Relaxed structures from a DFT study of a Ge vacancy near the interface of pseudomorphic Si0.75Ge0.25 on Si(001)

They can include metastable forms and reference structures, such as a clean host or a free molecule. Learned potentials proposed many of the starting structures, and made any amorphous part.

A periodic cell (Ge29Si210, charge -2), relaxed in r2SCAN:
239
Lattice="12.174 0 0 0 12.174 0 0 0 32.9198" pbc="T T T"
Si 7.926 0.579 0.687
Si 11.57 1.838 0.704
Si 3.041 3.018 0.72
Si 6.685 4.276 0.699
Ge 10.345 5.463 0.728
Si 1.825 6.678 0.714
Si 5.468 7.91 0.704
Ge 9.122 9.122 0.72
Ge 0.632 10.296 0.698
Si 4.275 11.556 0.71
Ge 0.019 0.007 2.102
Si 3.663 1.193 2.088
Ge 7.325 2.421 2.077
Si 10.974 3.616 2.118
Si 2.403 4.841 2.061
Si 6.111 6.102 2.065
Si 9.754 7.301 2.132
Si 1.236 8.472 2.123
Si 4.858 9.726 2.078
Si 8.473 10.96 2.1
Ge 4.244 5.489 3.432
Si 1.873 0.58 3.486
Si 5.491 1.762 3.45
Si 9.166 3.006 3.486
Si 0.613 4.252 3.471
Si 7.917 6.703 3.456
Si 11.585 7.883 3.492
Si 3.054 9.137 3.472
Si 6.663 10.318 3.463
Ge 10.312 11.541 3.509
Ge 4.882 3.6 4.83
Si 3.646 7.327 4.837
Si 7.313 8.509 4.824
Si 6.068 12.128 4.84
Si 9.717 1.212 4.901
Ge 1.215 2.402 4.879
Ge 8.541 4.862 4.857
Si 0.019 6.061 4.86
Si 10.982 9.693 4.863
Si 2.465 10.948 4.869
Si 7.871 0.57 6.203
Si 6.688 4.238 6.233
Si 1.855 6.694 6.197
Ge 5.506 7.86 6.242
Si 11.534 1.787 6.278
Si 3.077 3.001 6.25
Si 10.399 5.431 6.254
Ge 9.15 9.082 6.255
Ge 0.616 10.339 6.283
Si 4.254 11.599 6.254
Si 7.223 2.376 7.519
Si 2.535 4.876 7.507
Si 10.968 3.611 7.635
Si 9.747 7.215 7.627
Si 1.209 8.447 7.631
Ge 4.904 9.761 7.642
Si 12.159 0.011 7.7
Si 3.606 1.209 7.684
Si 6.134 6.019 7.661
Ge 8.574 10.99 7.694
Si 0.764 4.251 8.844
Si 9.029 2.9 8.864
Si 5.467 1.829 8.99
Si 4.285 5.431 8.986
Si 7.99 6.543 9.019
Ge 3.003 9.147 9.029
Si 1.752 0.698 9.091
Ge 11.554 7.818 9.063
Si 6.747 10.31 9.055
Si 10.392 11.627 9.16
Si 8.617 4.666 10.322
Si 0.027 5.867 10.341
Ge 6.146 0.009 10.402
Si 1.098 2.569 10.438
Si 4.874 3.636 10.398
Ge 3.642 7.249 10.417
Ge 7.37 8.411 10.403
Si 10.972 9.702 10.448
Si 2.34 10.998 10.394
Si 9.815 1.368 10.48
Ge 10.905 3.799 11.09
Si 3.002 3.076 11.735
Si 6.753 4.214 11.72
Si 8.018 0.577 11.789
Si 1.754 6.648 11.767
Si 5.508 7.835 11.795
Si 9.231 8.907 11.837
Si 0.571 10.412 11.823
Ge 4.211 11.587 11.761
Si 12.063 0.239 12.902
Si 3.569 1.262 13.132
Si 7.331 2.416 13.13
Si 1.211 8.533 13.106
Si 8.591 10.851 13.142
Si 2.429 4.883 13.153
Si 6.124 6.02 13.152
Ge 4.879 9.701 13.165
Si 9.825 6.987 13.286
Ge 10.664 4.508 13.358
Si 1.702 0.596 14.396
Si 10.422 11.611 14.415
Ge 5.451 1.842 14.505
Si 9.05 3.182 14.549
Si 0.585 4.38 14.53
Si 4.26 5.486 14.516
Si 3 9.116 14.529
Si 6.739 10.358 14.525
Si 7.888 6.686 14.581
Ge 11.572 7.974 14.569
Ge 9.729 1.26 15.83
Ge 1.163 2.446 15.838
Si 2.389 10.996 15.829
Si 4.848 3.689 15.915
Si 3.661 7.317 15.897
Si 7.307 8.545 15.903
Si 10.941 9.849 15.896
Si 6.075 12.164 15.89
Si 8.428 4.898 15.999
Ge 0.065 6.145 16.021
Si 7.882 0.634 17.247
Si 3.019 3.071 17.248
Si 4.221 11.575 17.221
Si 11.534 1.853 17.283
Si 6.627 4.286 17.337
Si 10.313 5.493 17.301
Si 5.476 7.943 17.263
Si 9.134 9.167 17.255
Si 0.607 10.389 17.254
Si 1.905 6.749 17.363
Si 12.163 0.027 18.63
Si 3.634 1.233 18.6
Si 7.278 2.44 18.642
Si 9.729 7.34 18.636
Si 4.845 9.77 18.616
Si 8.506 10.987 18.618
Si 10.933 3.67 18.651
Si 2.443 4.875 18.663
Si 6.052 6.129 18.665
Si 1.226 8.583 18.654
Si 1.817 0.634 19.987
Si 5.451 1.831 19.992
Si 9.107 3.054 20.003
Si 0.596 4.28 20.002
Si 4.248 5.498 20.033
Si 7.901 6.727 20
Si 11.563 7.94 19.993
Si 3.042 9.173 20.015
Si 6.678 10.373 19.98
Si 10.335 11.584 19.987
Si 6.07 0.013 21.358
Si 9.727 1.229 21.36
Si 1.21 2.453 21.359
Si 4.866 3.66 21.368
Si 8.507 4.889 21.357
Si 12.165 6.111 21.358
Si 3.632 7.332 21.373
Si 7.287 8.55 21.356
Si 10.944 9.761 21.355
Si 2.429 10.993 21.369
Si 7.9 0.618 22.719
Si 11.556 1.838 22.719
Si 3.035 3.058 22.724
Si 6.691 4.27 22.727
Si 10.338 5.493 22.716
Si 1.81 6.716 22.73
Si 5.468 7.931 22.723
Si 9.119 9.148 22.718
Si 0.597 10.368 22.719
Si 4.253 11.585 22.732
Si 12.164 0.015 24.085
Si 3.645 1.235 24.09
Si 7.3 2.443 24.086
Si 10.949 3.666 24.08
Si 2.426 4.884 24.084
Si 6.078 6.1 24.082
Si 9.728 7.317 24.079
Si 1.203 8.541 24.087
Si 4.859 9.753 24.087
Si 8.511 10.969 24.086
Si 1.818 0.619 25.447
Si 5.474 1.836 25.448
Si 9.127 3.049 25.445
Si 0.602 4.27 25.445
Si 4.254 5.487 25.444
Si 7.907 6.702 25.444
Si 11.553 7.923 25.446
Si 3.034 9.141 25.446
Si 6.687 10.355 25.448
Si 10.339 11.576 25.448
Si 6.08 0.006 26.81
Si 9.735 1.226 26.813
Si 1.212 2.444 26.809
Si 4.865 3.66 26.808
Si 8.515 4.873 26.806
Si 12.165 6.094 26.808
Si 3.644 7.311 26.805
Si 7.299 8.526 26.806
Si 10.948 9.747 26.809
Si 2.429 10.966 26.808
Si 7.907 0.611 28.171
Si 11.564 1.832 28.174
Si 3.042 3.046 28.169
Si 6.691 4.261 28.171
Si 10.341 5.475 28.169
Si 1.822 6.698 28.168
Si 5.474 7.91 28.164
Si 9.124 9.134 28.17
Si 0.606 10.35 28.167
Si 4.255 11.569 28.172
Si 0.004 0 29.528
Si 3.651 1.222 29.536
Si 7.299 2.434 29.535
Si 10.954 3.654 29.541
Si 2.432 4.871 29.53
Si 6.076 6.083 29.531
Si 9.729 7.301 29.526
Si 1.216 8.523 29.53
Si 4.869 9.734 29.523
Si 8.519 10.96 29.534
Si 1.828 0.604 30.896
Si 5.477 1.825 30.904
Si 9.126 3.034 30.899
Si 0.614 4.26 30.898
Si 4.253 5.472 30.901
Si 7.902 6.69 30.887
Si 11.559 7.903 30.88
Si 3.051 9.119 30.89
Si 6.691 10.343 30.889
Si 10.355 11.566 30.887
Si 8.497 4.86 32.246
Si 7.275 8.508 32.245
Si 10.954 9.728 32.227
Si 2.473 10.952 32.242
Si 9.75 1.208 32.263
Si 1.221 2.43 32.261
Si 4.858 3.647 32.272
Si 0.014 6.093 32.252
Si 3.645 7.295 32.267
Si 6.091 12.165 32.257

A periodic cell (Ge29Si210, charge -2), relaxed in r2SCAN:
239
Lattice="12.174 0 0 0 12.174 0 0 0 32.9198" pbc="T T T"
Si 7.931 0.608 0.707
Si 11.581 1.86 0.713
Si 3.061 3.04 0.738
Si 6.701 4.302 0.72
Ge 10.359 5.48 0.736
Si 1.85 6.689 0.736
Si 5.488 7.937 0.728
Ge 9.136 9.144 0.733
Ge 0.644 10.32 0.708
Si 4.289 11.576 0.739
Ge 0.035 0.035 2.115
Si 3.69 1.226 2.115
Ge 7.336 2.453 2.109
Si 10.994 3.64 2.132
Si 2.443 4.859 2.099
Si 6.134 6.132 2.092
Si 9.769 7.319 2.141
Si 1.252 8.494 2.128
Si 4.889 9.754 2.116
Si 8.497 10.991 2.112
Si 1.89 0.621 3.497
Si 5.507 1.805 3.505
Si 9.188 3.04 3.507
Si 0.633 4.282 3.49
Ge 4.292 5.5 3.488
Si 7.937 6.744 3.484
Si 11.6 7.908 3.494
Si 3.067 9.149 3.485
Si 6.704 10.373 3.502
Ge 10.328 11.584 3.528
Si 6.143 0.022 4.899
Si 9.753 1.26 4.935
Ge 1.238 2.442 4.908
Ge 4.933 3.629 4.94
Ge 8.553 4.896 4.877
Si 0.029 6.094 4.874
Si 3.644 7.339 4.869
Si 7.346 8.562 4.859
Si 10.996 9.72 4.856
Si 2.5 10.983 4.851
Si 1.85 6.693 6.244
Ge 5.511 7.908 6.241
Ge 0.646 10.373 6.236
Si 4.297 11.628 6.231
Si 7.942 0.673 6.307
Si 11.563 1.842 6.318
Si 3.072 3.053 6.318
Si 6.785 4.238 6.347
Si 10.401 5.486 6.26
Ge 9.184 9.164 6.299
Si 2.44 4.883 7.643
Si 6.101 6.061 7.649
Si 9.74 7.266 7.635
Si 1.234 8.507 7.602
Ge 4.936 9.817 7.644
Si 0.04 0.019 7.668
Si 3.717 1.234 7.66
Si 10.95 3.684 7.661
Si 7.457 2.459 7.765
Ge 8.672 11.094 7.777
Si 1.861 0.658 8.994
Si 5.549 1.865 9.015
Si 0.618 4.245 8.999
Si 4.27 5.44 9.001
Si 7.916 6.658 8.993
Ge 11.573 7.912 9.016
Ge 3.034 9.164 9.019
Si 6.777 10.407 9.049
Si 9.331 2.943 9.218
Si 10.532 11.775 9.26
Si 0.908 2.334 10.347
Si 8.471 4.83 10.342
Ge 6.309 0.101 10.446
Si 4.773 3.608 10.395
Si 12.165 6.048 10.383
Ge 3.651 7.264 10.412
Ge 7.335 8.518 10.391
Si 10.999 9.773 10.408
Si 2.414 11.014 10.385
Si 10.634 1.46 11.008
Si 2.838 2.98 11.687
Si 6.641 4.224 11.739
Ge 4.301 11.615 11.747
Si 8.264 0.732 11.817
Ge 10.283 5.477 11.758
Si 1.78 6.654 11.777
Si 5.496 7.873 11.788
Si 9.161 9.184 11.784
Si 0.624 10.357 11.792
Si 11.958 0.073 12.914
Ge 10.843 3.387 12.905
Si 3.526 1.232 13.11
Si 7.296 2.43 13.129
Si 2.367 4.807 13.105
Si 6.058 6.038 13.137
Si 9.676 7.333 13.125
Si 1.222 8.51 13.109
Ge 4.86 9.713 13.167
Si 8.513 10.986 13.161
Si 1.654 0.559 14.361
Si 0.497 4.149 14.365
Ge 5.408 1.82 14.479
Si 9.072 3.089 14.5
Si 4.2 5.445 14.479
Si 7.873 6.692 14.505
Ge 11.528 7.932 14.493
Si 2.991 9.096 14.528
Si 6.705 10.351 14.532
Si 10.357 11.529 14.487
Ge 1.166 2.389 15.83
Ge 12.134 5.992 15.83
Si 2.342 10.962 15.809
Ge 9.681 1.209 15.856
Si 4.828 3.666 15.887
Si 8.482 4.879 15.886
Si 3.618 7.268 15.868
Si 7.276 8.511 15.882
Si 10.919 9.756 15.908
Si 6.033 12.15 15.886
Si 3.012 3.032 17.236
Si 6.658 4.264 17.244
Si 1.802 6.655 17.235
Si 5.443 7.896 17.234
Si 0.577 10.342 17.247
Si 4.179 11.551 17.203
Si 7.844 0.588 17.259
Si 11.516 1.812 17.267
Si 10.294 5.455 17.263
Si 9.097 9.115 17.253
Si 3.615 1.202 18.595
Si 7.264 2.43 18.609
Si 10.918 3.637 18.626
Si 2.403 4.847 18.614
Si 6.053 6.081 18.616
Si 9.712 7.293 18.618
Si 1.188 8.498 18.591
Si 4.814 9.731 18.584
Si 8.476 10.941 18.616
Si 12.139 12.162 18.619
Si 1.796 0.6 19.975
Si 5.44 1.814 19.97
Si 9.092 3.029 19.983
Si 0.576 4.251 19.981
Si 4.229 5.465 19.979
Si 7.883 6.686 19.98
Si 11.542 7.903 19.974
Si 3.008 9.111 19.967
Si 6.645 10.333 19.965
Si 10.311 11.551 19.977
Si 9.71 1.205 21.345
Si 1.193 2.426 21.344
Si 4.843 3.64 21.342
Si 8.494 4.86 21.345
Si 12.152 6.081 21.344
Si 3.626 7.294 21.342
Si 7.271 8.515 21.339
Si 10.932 9.729 21.341
Si 2.409 10.944 21.334
Si 6.057 12.163 21.336
Si 7.886 0.595 22.706
Si 11.541 1.818 22.707
Si 3.019 3.037 22.709
Si 6.671 4.249 22.709
Si 10.325 5.471 22.707
Si 1.804 6.69 22.71
Si 5.454 7.902 22.708
Si 9.104 9.122 22.704
Si 0.586 10.342 22.705
Si 4.236 11.555 22.703
Si 3.635 1.21 24.071
Si 7.288 2.425 24.072
Si 10.941 3.647 24.073
Si 2.419 4.865 24.074
Si 6.07 6.079 24.073
Si 9.722 7.299 24.071
Si 1.201 8.519 24.074
Si 4.854 9.733 24.071
Si 8.506 10.949 24.074
Si 12.158 12.169 24.073
Si 1.812 0.607 25.439
Si 5.463 1.819 25.437
Si 9.117 3.036 25.438
Si 0.595 4.259 25.44
Si 4.247 5.473 25.439
Si 7.9 6.688 25.438
Si 11.55 7.91 25.439
Si 3.03 9.129 25.438
Si 6.681 10.341 25.439
Si 10.334 11.562 25.44
Si 9.734 1.216 26.808
Si 1.212 2.437 26.806
Si 4.864 3.648 26.802
Si 8.514 4.863 26.805
Si 12.167 6.087 26.806
Si 3.646 7.304 26.801
Si 7.3 8.517 26.803
Si 10.951 9.738 26.806
Si 2.43 10.958 26.804
Si 6.079 12.17 26.804
Si 7.906 0.607 28.169
Si 11.564 1.829 28.174
Si 3.043 3.046 28.171
Si 6.689 4.256 28.17
Si 10.342 5.473 28.17
Si 1.824 6.699 28.169
Si 5.475 7.909 28.165
Si 9.127 9.13 28.171
Si 0.608 10.349 28.169
Si 4.256 11.567 28.173
Si 0.011 0.004 29.535
Si 3.658 1.226 29.541
Si 7.304 2.433 29.538
Si 10.962 3.655 29.545
Si 2.442 4.877 29.536
Si 6.084 6.086 29.534
Si 9.74 7.302 29.532
Si 1.226 8.528 29.536
Si 4.876 9.737 29.528
Si 8.525 10.961 29.536
Si 1.837 0.615 30.906
Si 5.483 1.835 30.915
Si 9.131 3.042 30.903
Si 0.624 4.268 30.905
Si 4.264 5.485 30.911
Si 7.91 6.699 30.894
Si 11.572 7.91 30.891
Si 3.061 9.131 30.901
Si 6.697 10.353 30.898
Si 10.358 11.576 30.895
Si 10.966 9.741 32.236
Si 6.101 0.004 32.273
Si 9.757 1.223 32.274
Si 1.238 2.444 32.275
Si 4.876 3.665 32.286
Si 8.51 4.872 32.255
Si 0.035 6.102 32.267
Si 3.664 7.313 32.285
Si 7.29 8.522 32.257
Si 2.489 10.969 32.258

A periodic cell (Ge29Si210, charge -1, net moment 1 μB), relaxed in r2SCAN:
239
Lattice="12.174 0 0 0 12.174 0 0 0 32.9198" pbc="T T T"
Si 7.915 0.601 0.698
Si 11.566 1.856 0.703
Si 3.043 3.036 0.722
Si 6.682 4.292 0.703
Ge 10.343 5.475 0.721
Si 1.834 6.686 0.717
Si 5.472 7.929 0.711
Ge 9.122 9.139 0.721
Ge 0.633 10.315 0.697
Si 4.274 11.567 0.726
Ge 0.016 0.028 2.099
Si 3.666 1.219 2.093
Ge 7.312 2.446 2.094
Si 10.972 3.637 2.116
Si 2.417 4.855 2.076
Si 6.106 6.118 2.068
Si 9.748 7.31 2.124
Si 1.238 8.486 2.112
Si 4.866 9.738 2.098
Si 8.473 10.98 2.1
Si 1.871 0.609 3.478
Si 5.475 1.8 3.48
Si 9.163 3.038 3.487
Si 0.61 4.278 3.47
Ge 4.258 5.5 3.463
Si 7.907 6.728 3.451
Si 11.583 7.898 3.469
Si 3.051 9.13 3.475
Si 6.674 10.356 3.482
Ge 10.307 11.572 3.507
Si 7.302 8.531 4.827
Si 10.972 9.703 4.828
Si 2.48 10.967 4.829
Si 6.09 0.007 4.863
Si 9.722 1.251 4.903
Ge 1.218 2.436 4.878
Ge 4.885 3.628 4.902
Ge 8.525 4.894 4.856
Si 0.013 6.092 4.854
Si 3.618 7.321 4.87
Si 7.893 0.652 6.246
Si 10.377 5.503 6.229
Si 1.822 6.675 6.247
Ge 5.484 7.89 6.243
Ge 9.148 9.109 6.238
Ge 0.631 10.336 6.202
Si 4.261 11.615 6.225
Si 11.54 1.83 6.275
Si 3.04 3.046 6.301
Si 6.726 4.256 6.295
Si 3.658 1.227 7.647
Si 10.943 3.694 7.595
Si 2.412 4.858 7.647
Si 9.725 7.263 7.638
Si 1.213 8.492 7.604
Ge 4.896 9.802 7.639
Si 0.025 12.167 7.599
Si 7.329 2.442 7.662
Si 6.076 6.047 7.66
Ge 8.576 11.02 7.662
Si 1.8 0.639 8.985
Si 5.485 1.858 9.008
Si 9.189 3.032 9.019
Si 0.568 4.236 9.004
Si 4.237 5.429 9.013
Si 7.91 6.644 9
Ge 11.557 7.917 9.034
Ge 3.006 9.156 9.027
Si 6.745 10.38 9.033
Si 10.445 11.646 9.06
Si 0.803 2.296 10.341
Ge 6.278 0.089 10.412
Si 10.237 1.412 10.421
Si 4.719 3.592 10.409
Si 8.464 4.82 10.371
Si 12.151 6.041 10.4
Ge 3.638 7.264 10.424
Ge 7.334 8.51 10.394
Si 10.992 9.798 10.422
Si 2.405 11.023 10.386
Si 2.764 2.97 11.725
Si 6.618 4.213 11.746
Si 8.242 0.725 11.769
Ge 10.329 5.345 11.8
Si 1.765 6.681 11.796
Si 5.496 7.872 11.794
Si 9.178 9.145 11.787
Si 0.603 10.472 11.812
Ge 4.295 11.623 11.755
Ge 11.021 3.259 13.044
Si 12.118 0.168 13.139
Si 3.563 1.249 13.137
Si 7.367 2.452 13.127
Si 2.365 4.834 13.137
Si 6.076 6.043 13.146
Si 9.715 7.273 13.124
Si 1.215 8.574 13.11
Si 8.587 10.992 13.141
Ge 4.887 9.726 13.172
Si 1.794 0.566 14.519
Ge 5.472 1.831 14.48
Si 9.139 3.094 14.53
Si 0.551 4.204 14.481
Si 4.224 5.451 14.491
Si 7.901 6.69 14.511
Ge 11.547 7.941 14.503
Si 3.012 9.113 14.534
Si 6.752 10.379 14.519
Si 10.39 11.573 14.525
Ge 9.696 1.224 15.911
Ge 1.23 2.424 15.913
Si 4.871 3.674 15.896
Si 8.515 4.887 15.902
Ge 0.001 6.045 15.899
Si 3.642 7.282 15.873
Si 7.314 8.528 15.872
Si 10.944 9.768 15.919
Si 2.418 10.938 15.896
Si 6.072 12.158 15.898
Si 5.476 7.915 17.23
Si 7.863 0.595 17.296
Si 11.551 1.824 17.302
Si 3.078 3.05 17.287
Si 6.692 4.275 17.26
Si 10.319 5.472 17.29
Si 1.848 6.688 17.278
Si 9.123 9.128 17.266
Si 0.602 10.347 17.274
Si 4.246 11.551 17.255
Si 3.659 1.208 18.631
Si 7.286 2.443 18.633
Si 10.944 3.652 18.649
Si 2.445 4.868 18.645
Si 6.081 6.099 18.621
Si 9.732 7.308 18.638
Si 1.218 8.517 18.63
Si 4.863 9.727 18.618
Si 8.501 10.945 18.639
Si 12.167 12.169 18.645
Si 1.826 0.609 19.994
Si 5.473 1.825 20.003
Si 9.116 3.039 20.001
Si 0.606 4.263 19.997
Si 4.265 5.486 20.001
Si 7.903 6.699 19.995
Si 11.564 7.911 19.994
Si 3.041 9.129 19.992
Si 6.681 10.334 19.998
Si 10.335 11.558 19.996
Si 9.73 1.212 21.359
Si 1.215 2.435 21.357
Si 4.866 3.654 21.361
Si 8.512 4.87 21.358
Si 12.172 6.088 21.36
Si 3.649 7.308 21.363
Si 7.296 8.517 21.366
Si 10.952 9.735 21.359
Si 2.436 10.957 21.356
Si 6.084 12.169 21.359
Si 7.909 0.602 22.723
Si 11.56 1.825 22.717
Si 3.038 3.047 22.721
Si 6.691 4.259 22.725
Si 10.342 5.477 22.718
Si 1.822 6.698 22.723
Si 5.473 7.912 22.728
Si 9.127 9.127 22.723
Si 0.606 10.349 22.718
Si 4.258 11.566 22.722
Si 12.171 0.001 24.082
Si 3.649 1.22 24.082
Si 7.302 2.431 24.083
Si 10.953 3.651 24.081
Si 2.43 4.872 24.084
Si 6.083 6.085 24.088
Si 9.737 7.301 24.084
Si 1.214 8.525 24.084
Si 4.867 9.741 24.086
Si 8.52 10.953 24.087
Si 1.823 0.612 25.444
Si 5.475 1.825 25.445
Si 9.128 3.04 25.445
Si 0.604 4.263 25.445
Si 4.257 5.478 25.447
Si 7.912 6.693 25.447
Si 11.562 7.914 25.447
Si 3.04 9.134 25.446
Si 6.693 10.346 25.448
Si 10.347 11.566 25.448
Si 6.084 0 26.809
Si 9.739 1.218 26.812
Si 1.216 2.439 26.809
Si 4.868 3.651 26.807
Si 8.519 4.865 26.809
Si 12.171 6.088 26.81
Si 3.649 7.306 26.805
Si 7.305 8.52 26.808
Si 10.956 9.74 26.81
Si 2.433 10.961 26.807
Si 7.909 0.609 28.17
Si 11.566 1.831 28.175
Si 3.044 3.046 28.171
Si 6.692 4.257 28.172
Si 10.344 5.474 28.171
Si 1.826 6.699 28.17
Si 5.478 7.911 28.165
Si 9.13 9.133 28.172
Si 0.61 10.351 28.17
Si 4.258 11.569 28.172
Si 0.006 0.004 29.533
Si 3.653 1.224 29.537
Si 7.299 2.432 29.537
Si 10.956 3.654 29.543
Si 2.437 4.874 29.532
Si 6.08 6.085 29.53
Si 9.735 7.301 29.529
Si 1.221 8.527 29.532
Si 4.872 9.737 29.525
Si 8.521 10.961 29.535
Si 1.83 0.613 30.9
Si 5.475 1.829 30.908
Si 9.124 3.039 30.898
Si 0.617 4.266 30.898
Si 4.257 5.482 30.902
Si 7.904 6.697 30.888
Si 11.565 7.91 30.884
Si 3.054 9.129 30.893
Si 6.691 10.351 30.892
Si 10.352 11.575 30.891
Si 8.495 4.867 32.245
Si 7.278 8.517 32.246
Si 10.955 9.738 32.229
Si 2.477 10.965 32.248
Si 9.744 1.219 32.268
Si 1.223 2.441 32.265
Si 4.86 3.657 32.272
Si 0.021 6.099 32.254
Si 3.651 7.308 32.271
Si 6.088 12.172 32.266

A periodic cell (Ge29Si210, charge -1, net moment 1 μB), relaxed in r2SCAN:
239
Lattice="12.174 0 0 0 12.174 0 0 0 32.9198" pbc="T T T"
Si 7.926 0.575 0.682
Si 11.571 1.833 0.699
Si 3.042 3.013 0.715
Si 6.687 4.273 0.696
Ge 10.347 5.457 0.721
Si 1.827 6.671 0.708
Si 5.47 7.904 0.698
Ge 9.125 9.116 0.711
Ge 0.634 10.29 0.691
Si 4.276 11.548 0.708
Ge 0.022 0 2.093
Si 3.664 1.188 2.082
Ge 7.325 2.417 2.072
Si 10.975 3.612 2.111
Si 2.405 4.835 2.057
Si 6.114 6.099 2.06
Si 9.755 7.294 2.123
Si 1.236 8.464 2.114
Si 4.859 9.715 2.073
Si 8.479 10.953 2.088
Si 5.492 1.757 3.444
Ge 4.247 5.483 3.427
Si 6.671 10.308 3.449
Si 1.875 0.571 3.478
Si 9.168 3.001 3.478
Si 0.613 4.245 3.464
Si 7.921 6.7 3.45
Si 11.586 7.874 3.481
Si 3.053 9.122 3.467
Ge 10.315 11.535 3.498
Ge 4.884 3.596 4.826
Ge 8.539 4.856 4.847
Si 3.639 7.311 4.837
Si 7.316 8.506 4.82
Si 10.983 9.685 4.846
Si 6.078 12.117 4.82
Si 9.722 1.205 4.89
Ge 1.217 2.394 4.87
Si 0.019 6.054 4.852
Si 2.472 10.937 4.855
Si 7.875 0.564 6.189
Si 3.077 2.991 6.243
Si 6.691 4.234 6.229
Si 10.395 5.431 6.24
Si 1.849 6.669 6.203
Ge 5.503 7.856 6.229
Ge 9.157 9.086 6.248
Si 4.273 11.576 6.229
Si 11.537 1.777 6.268
Ge 0.622 10.319 6.26
Si 7.226 2.364 7.508
Si 2.513 4.842 7.525
Si 3.647 1.19 7.644
Si 10.952 3.606 7.615
Si 6.11 6.015 7.644
Si 9.743 7.215 7.615
Si 1.22 8.438 7.62
Ge 4.916 9.754 7.638
Ge 8.581 10.996 7.689
Si 0 12.163 7.672
Si 9.029 2.906 8.854
Si 0.718 4.212 8.864
Si 1.812 0.62 9.028
Si 5.476 1.821 8.986
Si 4.27 5.419 8.984
Si 7.955 6.585 8.99
Ge 11.552 7.828 9.045
Ge 3.017 9.127 9.022
Si 6.759 10.317 9.056
Si 10.421 11.627 9.153
Si 1.197 2.467 10.35
Si 8.487 4.684 10.267
Si 0.04 5.888 10.322
Ge 6.192 0.024 10.402
Si 4.848 3.62 10.388
Ge 3.636 7.235 10.416
Ge 7.365 8.427 10.414
Si 2.381 10.971 10.395
Si 9.881 1.4 10.459
Si 10.983 9.702 10.451
Ge 10.691 4.107 11.095
Si 6.702 4.211 11.74
Si 8.077 0.608 11.804
Si 2.99 3.048 11.758
Si 1.749 6.647 11.782
Si 5.498 7.837 11.797
Si 9.235 8.918 11.846
Si 0.591 10.407 11.819
Ge 4.249 11.589 11.764
Si 12.07 0.219 12.908
Si 3.581 1.246 13.146
Si 7.335 2.426 13.139
Si 1.211 8.536 13.119
Si 8.603 10.863 13.149
Si 2.418 4.875 13.155
Si 6.11 6.031 13.165
Ge 4.885 9.701 13.173
Si 9.812 7.032 13.337
Ge 10.637 4.564 13.414
Si 1.704 0.599 14.404
Si 10.426 11.617 14.432
Ge 5.457 1.844 14.517
Si 0.578 4.387 14.535
Si 4.25 5.486 14.523
Si 3.002 9.12 14.536
Si 6.743 10.367 14.529
Si 9.038 3.199 14.568
Si 7.869 6.697 14.604
Ge 11.58 7.996 14.597
Ge 9.729 1.272 15.837
Ge 1.156 2.451 15.842
Si 2.386 10.997 15.838
Si 4.846 3.692 15.921
Si 3.656 7.32 15.904
Si 7.3 8.559 15.918
Si 10.945 9.864 15.921
Si 6.077 12.166 15.899
Si 8.417 4.911 16.018
Ge 0.064 6.153 16.032
Si 4.22 11.58 17.227
Si 7.883 0.639 17.254
Si 11.533 1.859 17.293
Si 3.015 3.075 17.252
Si 10.31 5.5 17.311
Si 5.47 7.949 17.272
Si 9.132 9.174 17.267
Si 0.611 10.397 17.272
Si 6.619 4.291 17.351
Si 1.904 6.753 17.373
Si 12.163 0.035 18.642
Si 3.631 1.237 18.605
Si 7.276 2.444 18.649
Si 9.728 7.346 18.646
Si 4.839 9.775 18.624
Si 8.505 10.993 18.627
Si 10.932 3.676 18.659
Si 2.442 4.878 18.669
Si 6.048 6.136 18.674
Si 1.225 8.586 18.665
Si 1.818 0.639 19.996
Si 5.449 1.834 19.997
Si 9.106 3.058 20.009
Si 0.595 4.284 20.008
Si 4.246 5.501 20.041
Si 7.9 6.73 20.007
Si 11.562 7.943 20.002
Si 3.04 9.177 20.025
Si 6.675 10.377 19.985
Si 10.334 11.588 19.995
Si 6.067 0.015 21.363
Si 9.726 1.233 21.366
Si 1.21 2.457 21.366
Si 4.866 3.663 21.373
Si 8.507 4.892 21.362
Si 12.165 6.113 21.364
Si 3.631 7.335 21.38
Si 7.286 8.554 21.36
Si 10.943 9.764 21.362
Si 2.427 10.997 21.376
Si 7.899 0.62 22.722
Si 11.556 1.84 22.723
Si 3.035 3.06 22.729
Si 6.691 4.271 22.73
Si 10.338 5.494 22.72
Si 1.81 6.718 22.736
Si 5.468 7.932 22.728
Si 9.117 9.15 22.723
Si 0.596 10.37 22.725
Si 4.252 11.586 22.737
Si 12.163 0.016 24.089
Si 3.645 1.236 24.094
Si 7.3 2.444 24.088
Si 10.949 3.667 24.084
Si 2.426 4.886 24.088
Si 6.079 6.1 24.085
Si 9.728 7.318 24.082
Si 1.202 8.543 24.091
Si 4.859 9.754 24.091
Si 8.511 10.971 24.089
Si 1.818 0.619 25.449
Si 9.127 3.048 25.447
Si 0.602 4.27 25.447
Si 4.255 5.487 25.446
Si 7.908 6.701 25.446
Si 11.553 7.923 25.448
Si 3.034 9.14 25.449
Si 6.688 10.355 25.45
Si 10.339 11.575 25.45
Si 5.475 1.835 25.45
Si 6.08 0.006 26.811
Si 9.735 1.225 26.814
Si 1.212 2.444 26.81
Si 4.866 3.659 26.808
Si 8.515 4.871 26.807
Si 12.166 6.094 26.808
Si 3.645 7.31 26.806
Si 7.3 8.525 26.807
Si 10.948 9.746 26.81
Si 2.43 10.966 26.809
Si 7.907 0.609 28.171
Si 11.565 1.829 28.174
Si 3.042 3.044 28.169
Si 6.691 4.258 28.171
Si 10.342 5.473 28.168
Si 1.823 6.696 28.167
Si 5.475 7.908 28.163
Si 9.125 9.132 28.17
Si 0.607 10.348 28.166
Si 4.256 11.567 28.172
Si 3.652 1.22 29.535
Si 7.299 2.431 29.535
Si 10.954 3.651 29.54
Si 2.433 4.868 29.528
Si 6.077 6.081 29.529
Si 9.73 7.298 29.524
Si 1.218 8.521 29.527
Si 4.87 9.732 29.521
Si 8.52 10.957 29.532
Si 0.005 12.172 29.527
Si 1.829 0.601 30.894
Si 5.477 1.821 30.903
Si 9.127 3.03 30.896
Si 0.615 4.256 30.895
Si 4.254 5.467 30.897
Si 7.903 6.686 30.884
Si 11.562 7.898 30.876
Si 3.053 9.115 30.887
Si 6.692 10.34 30.886
Si 10.356 11.562 30.884
Si 8.498 4.856 32.242
Si 0.015 6.088 32.247
Si 7.277 8.504 32.24
Si 10.956 9.723 32.221
Si 2.475 10.948 32.239
Si 9.751 1.204 32.259
Si 1.222 2.426 32.258
Si 4.86 3.644 32.27
Si 3.646 7.289 32.263
Si 6.091 12.16 32.255
